Relaxed crystal structures

La2Se3 (P-3m1), relaxed in r2SCAN:
{"group": "P-3m1", "cell": {"a": 4.835, "c": 7.517}, "sites": [["La", "2d", "1/3", "2/3", 0.2384], ["Se", "2d", "1/3", "2/3", 0.6463], ["Se", "1a", 0, 0, 0]]}

La2SiCl2 (P-3m1), relaxed in r2SCAN:
{"group": "P-3m1", "cell": {"a": 4.404, "c": 9.094}, "sites": [["La", "2d", "1/3", "2/3", 0.1885], ["Cl", "2d", "1/3", "2/3", 0.6442], ["Si", "1a", 0, 0, 0]]}

La2OSe2 (P-3m1), relaxed in r2SCAN:
{"group": "P-3m1", "cell": {"a": 4.202, "c": 9.234}, "sites": [["La", "2d", "1/3", "2/3", 0.1543], ["Se", "2d", "1/3", "2/3", 0.6839], ["O", "1a", 0, 0, 0]]}
